Relaxed surfaces of TiNb4C4 (C2/m)

Miller indices refer to the conventional cell with roughly a = 10.4 Å, b = 3.1 Å, c = 7.7 Å, beta = 119.5°. A slab's termination, or an adsorbate's site, needn't be the most stable one. Unless it was free, the lattice is the bulk crystal's, which may come from another functional.

A (31-2) slab (16 C, 16 Nb and 4 Ti atoms), relaxed in RPBE:
36
Lattice="7.0138 0 0 -0.0408 7.0595 0 0 0 21.6223" pbc="T T F"
C 2.105 0.718 7.379
C 6.292 2.131 7.393
C 0.684 4.931 7.379
C 4.86 6.321 7.373
Nb 4.283 1.277 7.57
Nb 1.29 2.77 7.591
Nb 5.671 4.296 7.587
Nb 2.696 5.744 7.579
Ti -0.032 7.034 7.575
Nb 2.079 0.704 9.634
C 4.223 1.418 9.671
Ti 6.311 2.097 9.745
C 1.374 2.783 9.693
C 5.606 4.212 9.7
Nb 0.648 4.915 9.738
Nb 4.923 6.382 9.718
C 6.966 7.056 9.686
Nb 3.524 3.469 9.773
Nb 1.364 2.855 11.85
Nb 4.24 1.409 11.884
C 6.295 2.113 11.922
C 3.514 3.541 11.929
Ti 5.591 4.227 11.877
C 4.895 6.327 11.936
Nb 6.938 7.002 11.904
C 0.665 4.906 11.952
Nb 2.809 5.62 11.989
Nb 2.192 0.58 14.044
Nb 6.231 2.028 14.036
Nb 3.597 3.554 14.031
Ti 4.879 6.349 14.048
Nb 0.605 5.047 14.052
C 0.028 0.003 14.249
C 4.204 1.393 14.243
C 5.61 4.193 14.229
C 2.783 5.606 14.243

A (31-2) slab with H added as an adsorbate (16 C, 1 H, 16 Nb and 4 Ti atoms), relaxed in RPBE with the first 18 atoms held:
37
Lattice="7.0138 0 0 -0.0408 7.0595 0 0 0 21.6223" pbc="T T F"
C 2.105 0.718 6.129
C 6.292 2.131 6.143
C 0.684 4.931 6.129
C 4.86 6.321 6.123
Nb 4.283 1.277 6.32
Nb 1.29 2.77 6.341
Nb 5.671 4.296 6.337
Nb 2.696 5.744 6.329
Ti -0.032 7.034 6.325
Nb 2.079 0.704 8.384
C 4.223 1.418 8.421
C 1.374 2.783 8.443
C 5.606 4.212 8.45
C 6.966 7.056 8.436
Ti 6.311 2.097 8.495
Nb 3.524 3.469 8.523
Nb 0.648 4.915 8.488
Nb 4.923 6.382 8.468
Nb 4.237 1.408 10.627
Nb 1.365 2.852 10.601
Ti 5.587 4.233 10.623
C 6.288 2.117 10.673
C 3.511 3.548 10.678
C 0.663 4.909 10.701
Nb 2.804 5.627 10.733
C 4.892 6.335 10.691
Nb 6.938 7.009 10.654
Nb 2.176 0.594 12.788
Nb 6.218 2.039 12.782
Nb 3.594 3.562 12.778
Nb 0.6 5.056 12.795
Ti 4.872 6.358 12.796
H 1.382 2.807 12.862
C 0.012 0.012 13.006
C 4.193 1.397 12.99
C 5.605 4.209 12.976
C 2.784 5.612 12.985
